Relaxed structures: Pa-3 FeS2(100) on Pm-3m SrTiO3(100)

1 cell of FeS2(100) on 2 of SrTiO3(100), with [001] along [011]; the film is strained by +2.4% and +2.4% in the plane and −0.6% along its normal. The learned potential PET-MAD placed the film on the substrate, for up to three pairs of terminations. DFT then relaxed up to 6 Å on each side of the interface, with the rest of the substrate held and the rest of the film rigid, and the same atoms of each slab alone.

The strained slab of Pa-3 FeS2(100) alone (18 Fe and 36 S atoms), relaxed in r2SCAN+rVV10:
54
Lattice="3.902 3.902 0 -3.902 3.902 0 0 0 35.84" pbc="T T F"
S -2.251 2.614 6.621
S -1.286 5.553 6.621
Fe -0.399 3.594 7.303
Fe -0.307 7.406 7.303
S 0.728 1.633 7.73
S 1.632 4.627 7.731
S -1.207 3.594 9.279
S -0.307 6.597 9.279
Fe -2.26 5.542 9.878
Fe 1.641 5.543 9.879
S -0.311 0.591 10.498
S 0.591 3.589 10.497
S -2.261 2.53 11.954
S -1.37 5.54 11.952
Fe -0.312 3.591 12.562
Fe 3.592 3.591 12.562
S 0.75 1.643 13.172
S 1.638 4.651 13.173
S -1.201 3.594 14.632
S -0.312 6.602 14.632
Fe 1.641 1.641 15.242
Fe 1.64 5.541 15.243
S -0.309 0.579 15.85
S 0.58 3.588 15.852
S -2.261 2.53 17.313
S -1.37 5.54 17.311
Fe -0.312 3.591 17.921
Fe 3.592 3.591 17.921
S 0.75 1.643 18.531
S 1.638 4.651 18.532
S -1.201 3.594 19.991
S -0.312 6.602 19.991
Fe 1.641 1.641 20.601
Fe 1.64 5.541 20.602
S -0.309 0.579 21.209
S 0.58 3.588 21.211
S -2.261 2.53 22.672
S -1.37 5.54 22.67
Fe -0.312 3.591 23.28
Fe 3.592 3.591 23.28
S 0.75 1.643 23.89
S 1.638 4.651 23.891
S -1.221 3.589 25.335
S -0.315 6.584 25.335
Fe 1.632 1.639 25.942
Fe 1.636 5.535 25.941
S -0.311 0.587 26.533
S 0.585 3.593 26.532
S -2.242 2.572 28.092
S -1.329 5.559 28.088
Fe -0.216 3.596 28.493
Fe 3.597 3.685 28.493
S 0.695 1.651 29.179
S 1.65 4.596 29.181

The interface (18 Fe, 30 O, 36 S, 10 Sr and 10 Ti atoms), relaxed in r2SCAN+rVV10:
104
Lattice="3.902 3.902 0 -3.902 3.902 0 0 0 56" pbc="T T F"
O 0.046 1.979 6.607
O -1.913 3.936 6.601
O 1.989 3.936 6.601
O 0.046 5.881 6.607
Ti 1.89 1.905 6.694
Ti 1.89 5.807 6.694
Sr -0.035 3.886 8.434
Sr 3.867 3.886 8.434
O -1.932 1.957 8.535
O -1.932 5.859 8.535
Ti 1.908 1.948 10.503
O 0.022 1.952 10.485
O -1.923 3.902 10.486
O 1.979 3.902 10.486
Ti 1.908 5.85 10.503
O 0.022 5.854 10.485
Sr 0 0 12.425
O -1.951 1.951 12.425
O 1.951 1.951 12.425
Sr 0 3.902 12.425
Ti -1.951 1.951 14.375
O 0 1.951 14.375
Ti 1.951 1.951 14.375
O -1.951 3.902 14.375
O 1.951 3.902 14.375
O 0 5.853 14.375
Sr 0 0 16.326
O -1.951 1.951 16.326
O 1.951 1.951 16.326
Sr 0 3.902 16.326
Ti -1.951 1.951 18.277
O 0 1.951 18.277
Ti 1.951 1.951 18.277
O -1.951 3.902 18.277
O 1.951 3.902 18.277
O 0 5.853 18.277
Sr -0.006 3.899 20.185
Sr 3.898 3.898 20.185
O -1.938 5.836 20.218
O 1.935 5.865 20.219
O -0.006 1.944 22.14
O 1.945 3.895 22.14
Ti 1.935 1.942 22.228
O -1.965 3.895 22.204
O -0.006 5.838 22.204
Ti 1.939 5.84 22.228
Sr -0.002 3.865 23.914
Sr 3.862 3.902 23.914
O -1.895 1.899 24.141
O 1.9 2.006 24.141
S -3.134 3.71 26.811
S -0.189 4.667 26.812
Fe -2.146 5.579 27.43
Fe 1.681 5.655 27.43
S -0.2 2.784 27.901
S 2.787 3.699 27.9
S -2.139 4.77 29.434
S 0.87 5.663 29.434
Fe -0.188 3.708 30.039
Fe 3.71 3.712 30.038
S -1.24 1.758 30.658
S 1.76 2.659 30.658
S -3.202 3.707 32.11
S -0.191 4.599 32.112
Fe -2.142 5.66 32.72
Fe 1.758 5.659 32.721
S -0.194 2.817 33.331
S 2.821 3.711 33.331
S -2.143 4.768 34.791
S 0.869 5.662 34.79
Fe -0.191 3.707 35.402
Fe -0.19 7.611 35.4
S -1.251 1.754 36.01
S 1.761 2.648 36.009
S -3.202 3.707 37.469
S -0.191 4.599 37.471
Fe -2.142 5.66 38.079
Fe 1.758 5.659 38.08
S -0.194 2.817 38.69
S 2.821 3.711 38.69
S -2.143 4.768 40.15
S 0.869 5.662 40.15
Fe -0.191 3.707 40.761
Fe -0.19 7.611 40.759
S -1.251 1.754 41.369
S 1.761 2.648 41.368
S -3.202 3.707 42.828
S -0.191 4.599 42.831
Fe -2.142 5.66 43.438
Fe 1.758 5.659 43.439
S -0.194 2.817 44.049
S 2.821 3.711 44.049
S -2.147 4.75 45.494
S 0.85 5.657 45.494
Fe -0.195 3.702 46.1
Fe 3.702 3.707 46.1
S -1.246 1.76 46.691
S 1.76 2.655 46.691
S -3.161 3.725 48.247
S -0.171 4.64 48.251
Fe 1.766 1.851 48.652
Fe 1.855 5.664 48.652
S -0.181 2.762 49.34
S 2.765 3.719 49.338
